Relaxed structures: SrPt4ZnSb

One point defect at a time was put into SrPt4ZnSb: Pt vacancy (site 2 of 4); Pt vacancy (site 3 of 4); Pt interstitial. The perfect cell has 42 atoms. Its lattice was held, and the atoms relaxed.

A neutral Pt vacancy (site 2 of 4) in SrPt4ZnSb (P-1), 42-atom cell, relaxed in r2SCAN:
41
Lattice="8.1809 -4.7248 0.0006 -8.1795 -4.7223 -0.0014 -2.7277 -1.575 -10.1023" pbc="T T T"
Zn -0.029 -9.419 -10.065
Zn -0.006 -3.151 -10.098
Sr -2.728 -1.584 -10.1
Pt -2.5 -6.288 -8.076
Pt 2.966 -6.3 -8.05
Pt -1.498 -8.874 -7.975
Pt -4.221 -8.447 -8.007
Pt 1.236 -8.417 -7.996
Pt -7.91 -6.29 -7.997
Pt -4.209 -4.13 -8.018
Pt 1.241 -4.149 -8.034
Pt -1.483 -3.712 -8.022
Sb -5.404 -6.279 -6.921
Sb -0.043 -6.252 -6.906
Sb -2.753 -1.598 -6.918
Pt 0.02 -9.418 -5.682
Pt 2.68 -4.801 -5.71
Pt -2.694 -4.73 -5.675
Sr 0.06 -3.076 -5.089
Sr -2.757 -7.926 -5.041
Sr -5.45 -3.176 -5.022
Pt -5.38 -6.22 -4.381
Pt -2.788 -1.679 -4.383
Pt -0.043 -6.178 -4.34
Sb -8.244 -4.836 -3.158
Sb -2.238 -4.844 -3.16
Sb 2.594 -4.72 -3.18
Pt -1.238 -7.264 -2.084
Pt 1.432 -6.87 -2.085
Pt -3.97 -6.815 -2.092
Pt 5.155 -4.707 -2.141
Pt 1.475 -2.52 -2.111
Pt -1.306 -2.343 -2.139
Pt -5.689 -4.673 -2.046
Pt -4.045 -2.536 -2.041
Zn 0.014 -3.139 -0.067
Zn -2.719 -7.868 -0.033
Zn -0.005 -6.329 -0.003
Sr -2.757 -4.708 -0.026
Sr 2.741 -4.722 -0.014
Zn -2.715 -1.581 -0.029

A neutral Pt vacancy (site 2 of 4) in SrPt4ZnSb (P-1), 42-atom cell, relaxed in PBEsol:
41
Lattice="8.1137 -4.6871 0.0015 -8.1109 -4.6823 -0.0031 -2.7065 -1.5625 -10.0644" pbc="T T T"
Zn -0.025 -9.347 -10.044
Pt -1.473 -8.783 -7.951
Pt -4.171 -8.393 -7.974
Pt 1.237 -8.371 -7.966
Pt 2.924 -6.252 -8.01
Pt -7.869 -6.241 -7.974
Pt -2.488 -6.238 -8.019
Pt -4.168 -4.087 -7.974
Pt 1.238 -4.099 -7.996
Pt -1.463 -3.696 -7.985
Sb -5.374 -6.236 -6.89
Sb -0.027 -6.21 -6.87
Sb -2.727 -1.574 -6.896
Pt 0.014 -9.36 -5.682
Pt -2.666 -4.676 -5.662
Pt 2.665 -4.747 -5.696
Sr 0.047 -3.062 -5.062
Sr -2.724 -7.837 -5.022
Sr -5.406 -3.151 -5.01
Pt -5.371 -6.197 -4.354
Pt -2.747 -1.654 -4.364
Pt -0.017 -6.122 -4.314
Sb -8.177 -4.757 -3.158
Sb 2.599 -4.68 -3.166
Sb -2.3 -4.754 -3.134
Pt -1.239 -7.172 -2.091
Pt -3.947 -6.789 -2.095
Pt 1.426 -6.826 -2.087
Pt -5.638 -4.653 -2.063
Pt 5.144 -4.68 -2.134
Pt -3.995 -2.539 -2.065
Pt 1.443 -2.513 -2.094
Pt -1.278 -2.303 -2.126
Zn 0.006 -3.129 -0.054
Zn -2.693 -7.805 -0.033
Zn -0.001 -6.259 -0.015
Sr -2.736 -4.679 -0.008
Sr 2.722 -4.685 -0.004
Zn -2.693 -1.574 -0.029
Zn 2.696 -1.569 -0.001
Sr -0.001 -0.005 -0.003

A neutral Pt vacancy (site 3 of 4) in SrPt4ZnSb (P-1), 42-atom cell, relaxed in r2SCAN:
41
Lattice="8.1809 -4.7248 0.0006 -8.1795 -4.7223 -0.0014 -2.7277 -1.575 -10.1023" pbc="T T T"
Sr -2.699 -11 -10.102
Zn 0.024 -9.431 -10.066
Zn -2.727 -7.862 -10.086
Pt -4.202 -4.133 -8.117
Pt -1.479 -3.735 -8.053
Pt -1.494 -8.874 -7.988
Pt 1.253 -8.457 -7.966
Pt -4.218 -8.441 -8.015
Pt -7.922 -6.317 -8.016
Pt -2.489 -6.292 -8
Pt 3.001 -6.302 -8.005
Pt 1.237 -4.174 -8.027
Sb -0.017 -6.335 -6.913
Sb -5.432 -6.25 -6.935
Sb -2.683 -1.61 -6.887
Pt 2.756 -4.737 -5.702
Pt -2.802 -4.612 -5.724
Pt -8.213 -4.787 -5.65
Sr 0.058 -3.238 -5.092
Sr -2.742 -7.834 -5.043
Sr 2.671 -7.85 -5.012
Pt 0.001 -6.369 -4.373
Pt -5.455 -6.198 -4.395
Pt -2.591 -1.657 -4.322
Sb -2.658 -4.589 -3.19
Sb 2.682 -4.618 -3.172
Sb -8.49 -5.08 -3.134
Pt 1.372 -2.44 -2.155
Pt -1.193 -7.319 -2.081
Pt 1.517 -6.892 -2.051
Pt -3.921 -6.827 -2.127
Pt -0.202 -4.736 -2.105
Pt 5.245 -4.744 -2.103
Pt -3.954 -2.529 -2.078
Pt -5.65 -4.674 -2.048
Zn 0.005 -3.163 -0.082
Zn 5.419 -6.269 -0.019
Sr -2.732 -4.737 -0.029
Sr 2.716 -4.711 -0.001
Zn 5.458 -3.164 -0.024
Zn 2.726 -1.584 -0.031

A neutral Pt vacancy (site 3 of 4) in SrPt4ZnSb (P-1), 42-atom cell, relaxed in PBEsol:
41
Lattice="8.1137 -4.6871 0.0015 -8.1109 -4.6823 -0.0031 -2.7065 -1.5625 -10.0644" pbc="T T T"
Zn -2.703 -7.797 -10.052
Sr -2.683 -10.904 -10.049
Zn 0.022 -9.355 -10.036
Pt -4.164 -4.09 -8.065
Pt -4.171 -8.392 -7.981
Pt -7.878 -6.262 -7.982
Pt 2.951 -6.254 -7.97
Pt -2.485 -6.244 -7.966
Pt 1.231 -4.12 -7.996
Pt -1.463 -3.717 -8.009
Pt -1.47 -8.787 -7.948
Pt 1.25 -8.402 -7.938
Sb -0.013 -6.275 -6.887
Sb -5.393 -6.214 -6.908
Sb -2.671 -1.59 -6.856
Pt 2.709 -4.685 -5.697
Pt -2.769 -4.608 -5.708
Pt -8.12 -4.743 -5.64
Sr 0.038 -3.199 -5.063
Sr -2.711 -7.785 -5.025
Sr 2.667 -7.784 -5.002
Pt -5.428 -6.161 -4.374
Pt 0.009 -6.3 -4.349
Pt -2.582 -1.64 -4.301
Sb -2.646 -4.581 -3.176
Sb 2.677 -4.59 -3.167
Sb -8.349 -4.994 -3.115
Pt -1.199 -7.238 -2.085
Pt -3.911 -6.793 -2.128
Pt 1.494 -6.838 -2.062
Pt -0.193 -4.681 -2.098
Pt 5.226 -4.709 -2.103
Pt -5.615 -4.636 -2.067
Pt -3.926 -2.503 -2.082
Pt 1.361 -2.431 -2.139
Zn -0.004 -3.128 -0.073
Zn -5.414 -6.249 -0.034
Zn 5.388 -6.228 -0.026
Sr -2.709 -4.7 -0.024
Sr 2.698 -4.675 -0.003
Zn 5.411 -3.138 -0.024

A neutral Pt interstitial in SrPt4ZnSb (P-1), 42-atom cell, relaxed in r2SCAN:
43
Lattice="8.1809 -4.7248 0.0006 -8.1795 -4.7223 -0.0014 -2.7277 -1.575 -10.1023" pbc="T T T"
Zn -2.796 -7.882 -10.089
Zn 2.701 -7.88 -10.089
Sr -0.044 -6.335 -10.072
Zn -8.212 -4.768 -10.085
Zn -2.75 -4.796 -10.075
Zn 2.697 -4.79 -10.056
Zn 0.001 -3.182 -10.066
Sr -5.521 -6.34 -10.042
Pt -1.584 -8.881 -8.101
Pt 1.227 -8.458 -8.063
Pt -1.486 -3.751 -8.095
Pt -4.284 -8.422 -7.989
Pt -7.975 -6.303 -7.963
Pt -2.537 -6.295 -7.971
Pt 2.973 -6.32 -7.993
Pt -4.27 -4.185 -8.035
Pt 1.194 -4.198 -7.975
Sb -2.721 -1.653 -6.96
Sb -0.093 -6.411 -6.907
Sb -5.51 -6.292 -6.81
Pt -0.191 -9.126 -5.824
Pt 2.704 -4.806 -5.687
Pt -2.701 -4.199 -5.737
Sr -2.852 -8.075 -5.149
Sr 0.046 -3.455 -5.092
Sr 2.642 -7.764 -5.002
Pt -4.293 -5.838 -4.486
Pt -0.106 -6.518 -4.368
Pt -6.774 -5.842 -4.357
Pt -2.612 -1.682 -4.392
Sb -0.579 -9.509 -3.253
Sb 2.666 -4.744 -3.143
Sb -2.563 -4.595 -3.121
Pt 1.473 -6.955 -2.059
Pt -0.171 -4.799 -2.086
Pt 5.137 -4.779 -2.068
Pt -4.02 -2.606 -2.055
Pt -1.292 -7.3 -2.021
Pt -3.982 -6.927 -1.956
Pt -5.663 -4.769 -1.986
Pt 1.467 -2.605 -2.009
Pt -1.274 -2.29 -1.98
Sr 0.016 -0.037 -0.075

A neutral Pt interstitial in SrPt4ZnSb (P-1), 42-atom cell, relaxed in PBEsol:
43
Lattice="8.1137 -4.6871 0.0015 -8.1109 -4.6823 -0.0031 -2.7065 -1.5625 -10.0644" pbc="T T T"
Zn -8.153 -4.73 -10.057
Zn -2.766 -7.792 -10.04
Sr -5.476 -6.283 -10.01
Sr -0.042 -6.271 -10.038
Zn -2.746 -4.748 -10.046
Zn 2.664 -4.746 -10.018
Zn -0.012 -3.131 -10.036
Pt -1.479 -3.715 -8.069
Pt -1.553 -8.791 -8.049
Pt -4.23 -8.387 -7.952
Pt 1.212 -8.409 -8.019
Pt 2.912 -6.279 -7.968
Pt -4.239 -4.138 -8.003
Pt -7.928 -6.247 -7.928
Pt -2.536 -6.24 -7.917
Pt 1.186 -4.143 -7.942
Sb -0.082 -6.35 -6.884
Sb -2.718 -1.627 -6.907
Sb -5.455 -6.28 -6.796
Pt -0.194 -9.085 -5.769
Pt -2.646 -4.292 -5.762
Pt 2.673 -4.787 -5.68
Sr -2.791 -8.039 -5.089
Sr 0.004 -3.451 -5.091
Sr 2.641 -7.74 -4.999
Pt -6.709 -5.899 -4.404
Pt -4.246 -5.828 -4.444
Pt -2.656 -1.704 -4.364
Pt -0.082 -6.454 -4.348
Sb -0.354 -9.314 -3.14
Sb 2.659 -4.701 -3.14
Sb -2.548 -4.528 -3.116
Pt 1.434 -6.887 -2.055
Pt -0.168 -4.729 -2.087
Pt 5.145 -4.723 -2.098
Pt -4.006 -2.558 -2.06
Pt -1.32 -7.173 -2.007
Pt -5.673 -4.722 -2.032
Pt 1.442 -2.576 -2.01
Pt -1.254 -2.218 -2.022
Pt -3.976 -6.872 -1.948
Zn 5.379 -6.258 -0.004
Sr -0.012 -0.023 -0.005
